Relaxed structures: P63/mmc Zr(10-11) on P42/mnm RuO2(110)

4 cells of Zr(10-11) on 4 of RuO2(110), with [11-2-3] along [001]; the film is strained by +3.6% and +0.1% in the plane and −1.8% along its normal. The learned potential PET-MAD placed the film on the substrate, for up to three pairs of terminations. DFT then relaxed up to 6 Å on each side of the interface, with the rest of the substrate held and the rest of the film rigid, and the same atoms of each slab alone.

The interface (O64Ru32Zr40), relaxed in r2SCAN+rVV10:
136
Lattice="-6.2205 0 0 -3.1103 -12.639 0 0 0 36" pbc="T T F"
O -6.225 -12.634 6.574
O -3.115 -12.634 6.574
O -6.225 -6.315 6.574
O -3.115 -6.315 6.574
O -7.775 -10.678 7.699
O -4.664 -10.678 7.699
O -7.773 -8.276 7.697
O -4.663 -8.276 7.697
Ru -4.668 -6.318 7.667
Ru -1.557 -6.318 7.667
O -4.664 -4.359 7.699
O -1.554 -4.359 7.699
O -4.663 -1.957 7.697
O -1.553 -1.957 7.697
Ru -4.668 0.001 7.667
Ru -1.557 0.001 7.667
Ru -6.218 -9.477 7.843
Ru -3.108 -9.477 7.843
Ru -6.218 -3.157 7.843
Ru -3.108 -3.157 7.843
O -9.329 -12.638 8.957
O -6.219 -12.638 8.957
O -6.219 -6.318 8.957
O -3.109 -6.318 8.957
O -6.222 -9.48 9.712
O -3.111 -9.48 9.712
O -6.222 -3.16 9.712
O -3.111 -3.16 9.712
Ru -9.329 -12.637 10.896
Ru -6.219 -12.637 10.896
O -7.774 -11.418 10.911
O -4.664 -11.418 10.911
Ru -7.776 -9.479 10.926
Ru -4.666 -9.479 10.926
O -7.774 -7.539 10.912
O -4.664 -7.539 10.912
Ru -6.219 -6.317 10.896
Ru -3.109 -6.317 10.896
O -4.664 -5.099 10.911
O -1.554 -5.099 10.911
Ru -4.666 -3.159 10.926
Ru -1.555 -3.159 10.926
O -4.664 -1.219 10.912
O -1.553 -1.219 10.912
O -6.22 -9.479 12.146
O -3.11 -9.479 12.146
O -6.22 -3.16 12.146
O -3.11 -3.16 12.146
O -6.221 -6.319 12.846
O -3.11 -6.319 12.846
O -3.11 0 12.846
O 0 0 12.846
O -7.78 -10.726 14.047
Ru -3.12 -9.491 14.021
O -4.655 -4.398 14.026
O -1.546 -4.398 14.021
Ru -6.212 -3.18 14.023
O -4.675 -10.724 14.054
Ru -6.233 -9.489 14.076
O -7.781 -8.245 14.079
O -4.679 -8.248 14.086
Ru -4.661 -6.314 14.098
Ru -1.56 -6.312 14.095
Ru -3.099 -3.18 14.088
O -4.658 -1.944 14.102
O -1.548 -1.944 14.096
Ru -4.666 -0.014 14.107
Ru -1.552 -0.015 14.108
O -6.226 -6.225 15.303
O -3.107 -6.234 15.32
O -6.214 -0.013 15.338
O -3.107 -0.024 15.311
O -3.098 -9.566 15.927
O -6.255 -9.564 15.988
O -6.198 -3.316 15.96
O -3.081 -3.307 15.993
Ru -4.585 -9.555 17.062
O -4.719 -7.609 17.137
Ru -4.748 -3.259 17.127
Ru -7.915 -9.568 17.158
O -7.821 -7.633 17.234
Ru -1.388 -3.268 17.191
O -1.531 -1.308 17.237
O -4.659 -11.497 17.268
O -4.663 -1.307 17.314
O -7.755 -11.499 17.378
Ru -6.28 -6.458 17.372
Ru -3.169 -6.469 17.446
Ru -6.211 -0.08 17.443
Ru -3.102 -0.092 17.362
O -1.622 -5.161 17.838
O -4.698 -5.144 17.757
O -3.004 -3.021 18.529
O -6.363 -9.546 18.754
Zr -4.758 -7.995 19.247
Zr -4.76 -11.1 19.282
Zr -7.947 -7.923 19.348
Zr -6.253 -4.86 19.287
Zr -1.489 -1.594 19.297
Zr -7.929 -11.108 19.404
Zr -4.573 -1.709 19.362
Zr -3.137 -4.953 19.488
O -3.184 -9.513 20.058
O -4.686 -3.672 20.211
Zr -6.177 -0.413 21.948
Zr -6.158 -12.382 22.035
Zr -3.697 -9.925 22.017
Zr -4.553 -6.746 22.069
Zr -5.408 -3.628 22.088
Zr -7.608 -6.012 22.151
Zr -6.633 -9.169 22.322
Zr -2.148 -2.822 22.314
Zr -8.241 -11.226 24.331
Zr -2.799 -8.066 24.331
Zr -3.576 -4.906 24.331
Zr -4.354 -1.747 24.331
Zr -5.097 -10.358 24.754
Zr -5.875 -7.199 24.754
Zr -6.652 -4.039 24.754
Zr -1.209 -0.879 24.754
Zr -6.502 -12.464 26.723
Zr -7.279 -9.304 26.723
Zr -1.836 -6.144 26.723
Zr -2.614 -2.985 26.723
Zr -3.336 -11.535 27.217
Zr -4.113 -8.375 27.217
Zr -4.891 -5.215 27.217
Zr -5.668 -2.055 27.217
Zr -5.691 -10.545 29.024
Zr -6.468 -7.385 29.024
Zr -7.246 -4.225 29.024
Zr -1.803 -1.065 29.024
Zr -2.466 -9.599 29.445
Zr -3.244 -6.44 29.445
Zr -4.021 -3.28 29.445
Zr -4.799 -0.12 29.445

The strained slab of P63/mmc Zr(10-11) alone (Zr40), relaxed in r2SCAN+rVV10:
40
Lattice="-6.2205 0 0 -3.1103 -12.639 0 0 0 23.04" pbc="T T F"
Zr -4.548 -11.992 6.611
Zr -5.325 -8.832 6.61
Zr -6.103 -5.672 6.611
Zr -0.66 -2.513 6.61
Zr -7.591 -11.069 7.01
Zr -2.147 -7.91 7.01
Zr -2.926 -4.749 7.01
Zr -3.703 -1.591 7.01
Zr -3.665 -10.077 8.857
Zr -4.443 -6.917 8.857
Zr -5.221 -3.757 8.857
Zr -5.998 -0.598 8.857
Zr -5.959 -12.321 9.316
Zr -6.736 -9.161 9.316
Zr -7.514 -6.001 9.316
Zr -2.071 -2.841 9.316
Zr -8.113 -11.24 11.306
Zr -2.67 -8.08 11.306
Zr -3.447 -4.92 11.306
Zr -4.225 -1.761 11.306
Zr -4.968 -10.372 11.729
Zr -5.746 -7.213 11.729
Zr -6.523 -4.053 11.729
Zr -1.08 -0.893 11.729
Zr -6.373 -12.478 13.699
Zr -7.15 -9.318 13.699
Zr -1.707 -6.159 13.699
Zr -2.485 -2.999 13.699
Zr -3.207 -11.549 14.193
Zr -3.984 -8.389 14.193
Zr -4.762 -5.229 14.193
Zr -5.539 -2.069 14.193
Zr -5.562 -10.559 16
Zr -6.339 -7.399 16
Zr -7.117 -4.239 16
Zr -1.674 -1.079 16
Zr -8.558 -9.614 16.42
Zr -3.115 -6.454 16.42
Zr -3.892 -3.294 16.42
Zr -4.67 -0.134 16.42
